Relaxed structures: Fm-3m LiCl(100) on I41/a BaWO4(001)

5 cells of LiCl(100) on 2 of BaWO4(001), with [031] along [110]; the film is strained by −1.3% and −1.3% in the plane and +1.1% along its normal. The learned potential PET-MAD placed the film on the substrate, for up to three pairs of terminations. DFT then relaxed up to 6 Å on each side of the interface, with the rest of the substrate held and the rest of the film rigid, and the same atoms of each slab alone.

The interface (12 Ba, 40 Cl, 40 Li, 48 O and 12 W atoms), relaxed in r2SCAN+rVV10:
152
Lattice="5.609 5.609 0 -5.609 5.609 0 0 0 51.2" pbc="T T F"
O -1.224 2.014 6.533
O 1.208 3.602 6.533
O -1.224 7.623 6.533
O 1.208 9.211 6.533
W -0.004 2.802 7.538
Ba -2.804 5.607 7.453
Ba 2.805 5.607 7.453
W -0.004 8.411 7.538
O 0.81 1.493 8.472
O -0.814 4.106 8.483
O 0.81 7.102 8.472
O -0.814 9.715 8.483
O -3.533 4.098 9.607
O 2.076 4.098 9.607
O -2.076 7.116 9.609
O 3.533 7.116 9.609
Ba 0.001 0 10.595
W -2.804 2.803 10.597
Ba 0.001 5.609 10.595
W -2.804 8.412 10.597
O 1.509 2.088 11.594
O -1.509 3.521 11.594
O 1.509 7.697 11.594
O -1.509 9.13 11.594
O -4.1 4.892 12.734
O 1.509 4.892 12.734
O -1.509 6.326 12.734
O 4.1 6.326 12.734
Ba 0 2.804 13.734
W -2.804 5.609 13.734
W 2.804 5.609 13.734
Ba 0 8.414 13.734
O -2.088 4.314 14.734
O 3.521 4.314 14.734
O -3.521 6.904 14.734
O 2.088 6.904 14.734
O -0.717 1.295 15.875
O 0.717 4.314 15.875
O -0.717 6.904 15.875
O 0.717 9.923 15.875
W 0 0 16.874
Ba -2.804 2.804 16.874
Ba 2.804 2.804 16.874
W 0 5.609 16.874
O -1.295 4.892 17.874
O 4.314 4.892 17.874
O -4.314 6.326 17.874
O 1.295 6.326 17.874
O -1.295 2.088 19.015
O 1.295 3.521 19.015
O -1.295 7.697 19.015
O 1.295 9.13 19.015
W 0 2.805 20.006
Ba -2.804 5.609 19.973
Ba 2.805 5.609 20.029
W 0 8.413 20.019
O 0.725 1.525 21.016
O -0.721 4.087 21.016
O 0.748 7.13 21.015
O -0.744 9.698 21.015
O -3.651 4.138 22.036
O -1.955 7.085 22.032
O 2.113 4.113 22.213
O 3.507 7.112 22.203
W 2.587 8.407 23.047
W -2.577 8.422 23.05
Ba 0.056 0.149 23.204
Ba -0.052 5.463 23.202
O 1.229 7.71 23.941
O -1.214 9.109 23.942
O 1.92 2.044 24.194
O -1.91 3.564 24.192
Li 0.014 8.41 25.51
Cl -4.564 5.026 26.089
Cl -1.04 6.196 26.089
Li -2.173 3.807 26.2
Li -3.432 7.419 26.201
Cl 0 2.805 26.647
Cl 3.291 3.985 26.701
Cl 2.312 7.25 26.708
Li 1.166 5.088 26.971
Li 4.439 6.142 26.971
Li -0.001 2.809 29.185
Li 3.39 3.845 29.17
Cl -2.24 3.982 29.163
Cl -3.371 7.246 29.161
Li 2.216 7.385 29.175
Li -4.46 5.001 29.337
Cl 1.086 5.069 29.293
Li -1.151 6.227 29.339
Cl 4.52 6.159 29.293
Cl -0.002 8.419 29.25
Cl -0.002 2.81 31.805
Li -2.245 3.932 31.805
Cl 3.364 3.932 31.805
Cl -4.489 5.054 31.805
Li 1.12 5.054 31.805
Cl -1.124 6.176 31.805
Li 4.485 6.176 31.805
Li -3.367 7.298 31.805
Cl 2.242 7.298 31.805
Li -0.002 8.419 31.805
Li -0.002 2.81 34.374
Cl -2.245 3.932 34.374
Li 3.364 3.932 34.374
Li -4.489 5.054 34.374
Cl 1.12 5.054 34.374
Li -1.124 6.176 34.374
Cl 4.485 6.176 34.374
Cl -3.367 7.298 34.374
Li 2.242 7.298 34.374
Cl -0.002 8.419 34.374
Cl -0.002 2.81 36.943
Li -2.245 3.932 36.943
Cl 3.364 3.932 36.943
Cl -4.489 5.054 36.943
Li 1.12 5.054 36.943
Cl -1.124 6.176 36.943
Li 4.485 6.176 36.943
Li -3.367 7.298 36.943
Cl 2.242 7.298 36.943
Li -0.002 8.419 36.943
Li -0.002 2.81 39.513
Cl -2.245 3.932 39.513
Li 3.364 3.932 39.513
Li -4.489 5.054 39.513
Cl 1.12 5.054 39.513
Li -1.124 6.176 39.513
Cl 4.485 6.176 39.513
Cl -3.367 7.298 39.513
Li 2.242 7.298 39.513
Cl -0.002 8.419 39.513
Cl -0.003 2.81 42.053
Li -2.239 3.94 42.12
Cl 3.363 3.932 42.053
Cl -4.49 5.054 42.053
Li 1.127 5.062 42.12
Cl -1.124 6.176 42.053
Li 4.492 6.183 42.12
Li -3.361 7.305 42.12
Cl 2.241 7.297 42.053
Li 0.005 8.427 42.12
Li 0.003 2.813 44.497
Li 3.368 3.935 44.497
Li -4.485 5.057 44.497
Li -1.119 6.178 44.497
Li 2.246 7.3 44.497
Cl -2.246 3.934 44.677
Cl 1.12 5.056 44.677
Cl 4.485 6.178 44.677
Cl -3.367 7.3 44.677
Cl -0.002 8.421 44.677

The strained slab of Fm-3m LiCl(100) alone (40 Cl and 40 Li atoms), relaxed in r2SCAN+rVV10:
80
Lattice="5.609 5.609 0 -5.609 5.609 0 0 0 32" pbc="T T F"
Cl -0.003 2.81 6.979
Cl 3.365 3.932 6.98
Cl -4.487 5.054 6.979
Cl -1.126 6.178 6.981
Cl 2.24 7.297 6.981
Li -2.242 3.942 7.171
Li 1.125 5.053 7.171
Li 4.483 6.177 7.171
Li -3.369 7.292 7.171
Li -0.001 8.421 7.172
Li -0.001 2.812 9.522
Li 3.365 3.933 9.522
Li -4.488 5.054 9.53
Li -1.122 6.178 9.532
Li 2.242 7.3 9.519
Cl -2.245 3.933 9.604
Cl 1.12 5.055 9.604
Cl 4.486 6.176 9.604
Cl -3.367 7.298 9.604
Cl -0.002 8.42 9.607
Cl -0.002 2.813 12.149
Li -2.246 3.935 12.149
Cl 3.363 3.935 12.149
Cl -4.489 5.056 12.149
Li 1.119 5.056 12.149
Cl -1.124 6.178 12.149
Li 4.485 6.178 12.149
Li -3.368 7.3 12.149
Cl 2.241 7.3 12.149
Li -0.002 8.422 12.149
Li -0.002 2.813 14.718
Cl -2.246 3.935 14.718
Li 3.363 3.935 14.718
Li -4.489 5.056 14.718
Cl 1.119 5.056 14.718
Li -1.124 6.178 14.718
Cl 4.485 6.178 14.718
Cl -3.368 7.3 14.718
Li 2.241 7.3 14.718
Cl -0.002 8.422 14.718
Cl -0.002 2.813 17.287
Li -2.246 3.935 17.287
Cl 3.363 3.935 17.287
Cl -4.489 5.056 17.287
Li 1.119 5.056 17.287
Cl -1.124 6.178 17.287
Li 4.485 6.178 17.287
Li -3.368 7.3 17.287
Cl 2.241 7.3 17.287
Li -0.002 8.422 17.287
Li -0.002 2.813 19.857
Cl -2.246 3.935 19.857
Li 3.363 3.935 19.857
Li -4.489 5.056 19.857
Cl 1.119 5.056 19.857
Li -1.124 6.178 19.857
Cl 4.485 6.178 19.857
Cl -3.368 7.3 19.857
Li 2.241 7.3 19.857
Cl -0.002 8.422 19.857
Cl -0.003 2.812 22.397
Cl 3.362 3.934 22.397
Cl -4.49 5.056 22.397
Cl -1.125 6.178 22.397
Cl 2.241 7.3 22.397
Li -2.239 3.942 22.465
Li 1.126 5.064 22.465
Li 4.492 6.186 22.465
Li -3.361 7.308 22.465
Li 0.004 8.43 22.465
Li 0.002 2.815 24.841
Li 3.368 3.937 24.841
Li -4.485 5.059 24.841
Li -1.119 6.181 24.841
Li 2.246 7.303 24.841
Cl -2.246 3.937 25.021
Cl 1.119 5.059 25.021
Cl 4.485 6.18 25.021
Cl -3.368 7.302 25.021
Cl -0.002 8.424 25.021
